Relaxed structures from a DFT study of these cases:
- Pt vacancy in Pt2Si (I4/mmm)
- Si vacancy in Pt2Si (I4/mmm)
- interstitial Pt in Pt2Si (I4/mmm)
- Si on Pt's site in Pt2Si (I4/mmm)
- interstitial Si in Pt2Si (I4/mmm)
- Pt on Si's site in Pt2Si (I4/mmm)

They can include metastable forms and reference structures, such as a clean host or a free molecule. Learned potentials proposed many of the starting structures, and made any amorphous part.

A periodic cell (Pt143Si73), relaxed in r2SCAN:
216
Lattice="11.8364 -11.8364 0 11.8364 11.8364 0 11.8364 0 11.9089" pbc="T T T"
Si 7.89 -3.949 -0.001
Si 11.837 -3.949 -0.001
Si 3.942 0 0
Si 7.891 0 -0.001
Si 11.836 0 -0.001
Si 15.785 0 0
Si 7.89 3.949 -0.001
Si 11.837 3.949 -0.001
Si 19.68 0 0.055
Si 23.72 0 0.055
Pt 21.7 0 1.449
Pt 11.841 -9.861 1.508
Pt 9.864 -7.898 1.494
Pt 13.811 -7.892 1.485
Pt 7.892 -5.925 1.483
Pt 11.836 -5.925 1.483
Pt 15.782 -5.918 1.481
Pt 5.919 -3.949 1.483
Pt 9.864 -3.949 1.486
Pt 13.808 -3.949 1.483
Pt 17.753 -3.945 1.485
Pt 3.949 -1.975 1.489
Pt 7.89 -1.974 1.487
Pt 11.837 -1.974 1.487
Pt 15.778 -1.975 1.489
Pt 19.722 -1.976 1.508
Pt 1.991 0 1.522
Pt 5.919 0 1.486
Pt 9.864 0 1.49
Pt 13.809 0 1.486
Pt 17.736 0 1.522
Pt 3.949 1.975 1.489
Pt 7.89 1.974 1.487
Pt 11.837 1.974 1.487
Pt 15.778 1.975 1.489
Pt 19.722 1.976 1.508
Pt 5.919 3.949 1.483
Pt 9.864 3.949 1.486
Pt 13.808 3.949 1.483
Pt 17.753 3.945 1.485
Pt 7.892 5.925 1.483
Pt 11.836 5.925 1.483
Pt 15.782 5.918 1.481
Pt 9.864 7.898 1.494
Pt 13.811 7.892 1.485
Pt 11.841 9.861 1.508
Si 13.817 -9.854 2.99
Si 9.864 -5.925 2.973
Si 13.812 -5.922 2.972
Si 17.752 -5.915 2.972
Si 5.917 -1.975 2.974
Si 9.864 -1.974 2.972
Si 13.81 -1.975 2.974
Si 17.747 -1.982 2.99
Si 21.7 -1.966 2.984
Si 5.917 1.975 2.974
Si 9.864 1.974 2.972
Si 13.81 1.975 2.974
Si 17.747 1.982 2.99
Si 21.7 1.966 2.984
Si 9.864 5.925 2.973
Si 13.812 5.922 2.972
Si 17.752 5.915 2.972
Si 13.817 9.854 2.99
Pt 15.786 -9.862 4.473
Pt 13.812 -7.889 4.472
Pt 17.753 -7.888 4.46
Pt 11.838 -5.923 4.459
Pt 15.782 -5.918 4.466
Pt 19.726 -5.914 4.459
Pt 9.864 -3.95 4.453
Pt 13.811 -3.949 4.46
Pt 17.751 -3.947 4.472
Pt 21.7 -3.943 4.47
Pt 7.891 -1.975 4.457
Pt 11.836 -1.975 4.457
Pt 15.777 -1.974 4.473
Pt 19.725 -1.972 4.475
Pt 23.675 -1.972 4.475
Pt 5.921 0 4.461
Pt 9.864 0 4.469
Pt 13.807 0 4.461
Pt 17.75 0 4.479
Pt 21.7 0 4.463
Pt 25.65 0 4.479
Pt 7.891 1.975 4.457
Pt 11.836 1.975 4.457
Pt 15.777 1.974 4.473
Pt 19.725 1.972 4.475
Pt 23.675 1.972 4.475
Pt 9.864 3.95 4.453
Pt 13.811 3.949 4.46
Pt 17.751 3.947 4.472
Pt 21.7 3.943 4.47
Pt 11.838 5.923 4.459
Pt 15.782 5.918 4.466
Pt 19.726 5.914 4.459
Pt 13.812 7.889 4.472
Pt 17.753 7.888 4.46
Pt 15.786 9.862 4.473
Si 19.718 -7.883 5.942
Si 11.846 -3.953 5.942
Si 7.897 0 5.948
Si 11.83 0 5.948
Si 11.846 3.953 5.942
Si 19.718 7.883 5.942
Si 15.785 -7.888 5.959
Si 15.778 -3.948 5.959
Si 19.725 -3.947 5.958
Si 23.675 -3.947 5.958
Si 15.776 0 5.959
Si 19.726 0 5.96
Si 23.674 0 5.96
Si 27.625 0 5.959
Si 15.778 3.948 5.959
Si 19.725 3.947 5.958
Si 23.675 3.947 5.958
Si 15.785 7.888 5.959
Pt 19.724 -9.859 7.423
Pt 17.755 -7.889 7.447
Pt 21.7 -7.872 7.409
Pt 19.725 -5.914 7.443
Pt 23.675 -5.914 7.443
Pt 13.808 -3.947 7.447
Pt 17.751 -3.945 7.448
Pt 21.7 -3.945 7.446
Pt 25.649 -3.945 7.448
Pt 11.839 -1.978 7.423
Pt 15.775 -1.972 7.448
Pt 19.726 -1.973 7.445
Pt 23.674 -1.973 7.445
Pt 27.625 -1.972 7.448
Pt 13.802 0 7.438
Pt 17.751 0 7.446
Pt 21.7 0 7.441
Pt 25.649 0 7.446
Pt 29.598 0 7.438
Pt 11.839 1.978 7.423
Pt 15.775 1.972 7.448
Pt 19.726 1.973 7.445
Pt 23.674 1.973 7.445
Pt 27.625 1.972 7.448
Pt 13.808 3.947 7.447
Pt 17.751 3.945 7.448
Pt 21.7 3.945 7.446
Pt 25.649 3.945 7.448
Pt 19.725 5.914 7.443
Pt 23.675 5.914 7.443
Pt 17.755 7.889 7.447
Pt 21.7 7.872 7.409
Pt 19.724 9.859 7.423
Pt 15.782 -5.918 7.45
Pt 9.864 0 7.483
Pt 15.782 5.918 7.45
Si 21.7 -9.816 8.877
Si 17.757 -5.922 8.937
Si 21.7 -5.922 8.931
Si 25.643 -5.922 8.937
Si 13.789 -1.97 8.936
Si 17.751 -1.973 8.933
Si 21.7 -1.972 8.933
Si 25.649 -1.973 8.933
Si 29.611 -1.97 8.936
Si 13.789 1.97 8.936
Si 17.751 1.973 8.933
Si 21.7 1.972 8.933
Si 25.649 1.973 8.933
Si 29.611 1.97 8.936
Si 17.757 5.922 8.937
Si 21.7 5.922 8.931
Si 25.643 5.922 8.937
Si 21.7 9.816 8.877
Pt 23.612 -9.925 10.42
Pt 21.7 -7.901 10.421
Pt 25.631 -7.906 10.42
Pt 19.73 -5.925 10.422
Pt 23.67 -5.925 10.422
Pt 27.618 -5.918 10.42
Pt 17.754 -3.946 10.42
Pt 21.7 -3.948 10.422
Pt 25.646 -3.946 10.42
Pt 29.606 -3.931 10.42
Pt 15.775 -1.97 10.419
Pt 19.727 -1.973 10.42
Pt 23.673 -1.973 10.42
Pt 27.625 -1.97 10.419
Pt 31.625 -1.912 10.42
Pt 13.799 0 10.42
Pt 17.752 0 10.419
Pt 21.7 0 10.42
Pt 25.648 0 10.419
Pt 29.601 0 10.42
Si 33.536 0 10.42
Pt 31.625 1.912 10.42
Pt 15.775 1.97 10.419
Pt 19.727 1.973 10.42
Pt 23.673 1.973 10.42
Pt 27.625 1.97 10.419
Pt 17.754 3.946 10.42
Pt 21.7 3.948 10.422
Pt 25.646 3.946 10.42
Pt 29.606 3.931 10.42
Pt 19.73 5.925 10.422
Pt 23.67 5.925 10.422
Pt 27.618 5.918 10.42
Pt 21.7 7.901 10.421
Pt 25.631 7.906 10.42
Pt 23.612 9.925 10.42
Si 23.67 -7.911 11.905
Si 15.778 -3.943 11.903
Si 27.622 -3.943 11.903
Si 31.567 -3.926 11.905
Si 15.778 3.943 11.903
Si 27.622 3.943 11.903
Si 31.567 3.926 11.905
Si 23.67 7.911 11.905

A periodic cell (Pt145Si71), relaxed in r2SCAN:
216
Lattice="11.8364 -11.8364 0 11.8364 11.8364 0 11.8364 0 11.9089" pbc="T T T"
Si 11.836 -8.04 0
Si 7.906 -7.906 0
Si 7.881 -3.955 0
Si 11.836 -3.975 0
Si 15.791 -3.955 0
Si 3.931 -3.931 0
Pt 0 0 0
Si 3.796 0 0
Si 7.862 0 0
Si 11.836 0 0
Si 15.811 0 0
Si 19.876 0 0
Si 3.931 3.931 0
Si 7.881 3.955 0
Si 11.836 3.975 0
Si 15.791 3.955 0
Si 7.906 7.906 0
Si 11.836 8.04 0
Pt 9.862 -7.898 1.499
Pt 13.811 -7.898 1.499
Pt 7.889 -5.923 1.484
Pt 11.836 -5.95 1.466
Pt 15.783 -5.923 1.484
Pt 9.862 -3.957 1.477
Pt 13.81 -3.957 1.477
Pt 5.913 -3.947 1.484
Pt 17.76 -3.947 1.484
Pt 3.939 -1.974 1.499
Pt 7.879 -1.974 1.477
Pt 11.836 -1.98 1.472
Pt 15.794 -1.974 1.477
Pt 19.734 -1.974 1.499
Pt 5.887 0 1.466
Pt 9.856 0 1.472
Pt 13.816 0 1.472
Pt 17.786 0 1.466
Pt 3.939 1.974 1.499
Pt 7.879 1.974 1.477
Pt 11.836 1.98 1.472
Pt 15.794 1.974 1.477
Pt 19.734 1.974 1.499
Pt 5.913 3.947 1.484
Pt 17.76 3.947 1.484
Pt 9.862 3.957 1.477
Pt 13.81 3.957 1.477
Pt 7.889 5.923 1.484
Pt 11.836 5.95 1.466
Pt 15.783 5.923 1.484
Pt 9.862 7.898 1.499
Pt 13.811 7.898 1.499
Pt 11.836 -9.839 1.697
Pt 1.998 0 1.697
Pt 21.675 0 1.697
Pt 11.836 9.839 1.697
Si 9.851 -1.986 2.947
Si 13.822 -1.986 2.947
Si 9.851 1.986 2.947
Si 13.822 1.986 2.947
Si 9.867 -5.931 2.965
Si 13.806 -5.931 2.965
Si 17.755 -5.918 2.969
Si 5.905 -1.97 2.965
Si 17.768 -1.97 2.965
Si 5.905 1.97 2.965
Si 17.768 1.97 2.965
Si 9.867 5.931 2.965
Si 13.806 5.931 2.965
Si 17.755 5.918 2.969
Si 13.826 -9.846 3.055
Si 21.683 -1.99 3.055
Si 21.683 1.99 3.055
Si 13.826 9.846 3.055
Pt 9.858 -3.952 4.441
Pt 13.815 -3.952 4.441
Pt 7.885 -1.978 4.441
Pt 11.836 -1.984 4.408
Pt 15.788 -1.978 4.441
Pt 9.853 0 4.408
Pt 13.82 0 4.408
Pt 7.885 1.978 4.441
Pt 11.836 1.984 4.408
Pt 15.788 1.978 4.441
Pt 9.858 3.952 4.441
Pt 13.815 3.952 4.441
Pt 15.792 -9.859 4.501
Pt 13.814 -7.881 4.501
Pt 17.752 -7.888 4.458
Pt 11.836 -5.926 4.452
Pt 15.784 -5.921 4.458
Pt 19.725 -5.916 4.458
Pt 21.695 -3.956 4.501
Pt 17.757 -3.948 4.458
Pt 19.717 -1.977 4.501
Pt 5.91 0 4.452
Pt 17.763 0 4.452
Pt 19.717 1.977 4.501
Pt 17.757 3.948 4.458
Pt 21.695 3.956 4.501
Pt 11.836 5.926 4.452
Pt 15.784 5.921 4.458
Pt 19.725 5.916 4.458
Pt 13.814 7.881 4.501
Pt 17.752 7.888 4.458
Pt 15.792 9.859 4.501
Pt 23.673 -1.979 4.586
Pt 21.693 0 4.586
Pt 25.652 0 4.586
Pt 23.673 1.979 4.586
Si 19.716 -7.88 5.938
Si 11.836 -3.97 5.916
Si 15.793 -3.957 5.938
Si 7.867 0 5.916
Si 11.836 0 5.869
Si 15.806 0 5.916
Si 11.836 3.97 5.916
Si 15.793 3.957 5.938
Si 19.716 7.88 5.938
Si 15.793 -7.88 5.971
Si 19.716 -3.957 5.971
Si 23.673 -3.97 5.993
Si 19.703 0 5.993
Si 23.673 0 6.04
Si 27.642 0 5.993
Si 19.716 3.957 5.971
Si 23.673 3.97 5.993
Si 15.793 7.88 5.971
Pt 11.836 -1.979 7.323
Pt 9.857 0 7.323
Pt 13.816 0 7.323
Pt 11.836 1.979 7.323
Pt 19.717 -9.859 7.408
Pt 21.695 -7.881 7.408
Pt 13.814 -3.956 7.408
Pt 15.792 -1.977 7.408
Pt 15.792 1.977 7.408
Pt 13.814 3.956 7.408
Pt 21.695 7.881 7.408
Pt 19.717 9.859 7.408
Pt 17.757 -7.888 7.451
Pt 15.784 -5.916 7.451
Pt 19.725 -5.921 7.451
Pt 23.673 -5.926 7.457
Pt 21.694 -3.952 7.468
Pt 25.651 -3.952 7.468
Pt 17.752 -3.948 7.451
Pt 19.721 -1.978 7.468
Pt 23.673 -1.984 7.501
Pt 27.625 -1.978 7.468
Pt 17.746 0 7.457
Pt 21.689 0 7.501
Pt 25.657 0 7.501
Pt 29.599 0 7.457
Pt 19.721 1.978 7.468
Pt 23.673 1.984 7.501
Pt 27.625 1.978 7.468
Pt 17.752 3.948 7.451
Pt 21.694 3.952 7.468
Pt 25.651 3.952 7.468
Pt 15.784 5.916 7.451
Pt 19.725 5.921 7.451
Pt 23.673 5.926 7.457
Pt 17.757 7.888 7.451
Si 21.683 -9.846 8.854
Si 17.755 -5.918 8.94
Si 21.703 -5.931 8.944
Si 25.642 -5.931 8.944
Si 13.826 -1.99 8.854
Si 17.741 -1.97 8.944
Si 29.604 -1.97 8.944
Si 13.826 1.99 8.854
Si 17.741 1.97 8.944
Si 29.604 1.97 8.944
Si 17.755 5.918 8.94
Si 21.703 5.931 8.944
Si 25.642 5.931 8.944
Si 21.683 9.846 8.854
Si 21.687 -1.986 8.962
Si 25.658 -1.986 8.962
Si 21.687 1.986 8.962
Si 25.658 1.986 8.962
Pt 23.673 -9.839 10.212
Pt 13.834 0 10.212
Pt 33.512 0 10.212
Pt 23.673 9.839 10.212
Pt 21.698 -7.898 10.41
Pt 25.647 -7.898 10.41
Pt 19.726 -5.923 10.425
Pt 23.673 -5.95 10.443
Pt 27.62 -5.923 10.425
Pt 21.699 -3.957 10.432
Pt 25.647 -3.957 10.432
Pt 17.75 -3.947 10.425
Pt 29.596 -3.947 10.425
Pt 15.775 -1.974 10.41
Pt 19.715 -1.974 10.432
Pt 23.673 -1.98 10.437
Pt 27.63 -1.974 10.432
Pt 31.57 -1.974 10.41
Pt 17.723 0 10.443
Pt 21.693 0 10.437
Pt 25.653 0 10.437
Pt 29.622 0 10.443
Pt 15.775 1.974 10.41
Pt 19.715 1.974 10.432
Pt 23.673 1.98 10.437
Pt 27.63 1.974 10.432
Pt 31.57 1.974 10.41
Pt 17.75 3.947 10.425
Pt 29.596 3.947 10.425
Pt 21.699 3.957 10.432
Pt 25.647 3.957 10.432
Pt 19.726 5.923 10.425
Pt 23.673 5.95 10.443
Pt 27.62 5.923 10.425
Pt 21.698 7.898 10.41
Pt 25.647 7.898 10.41
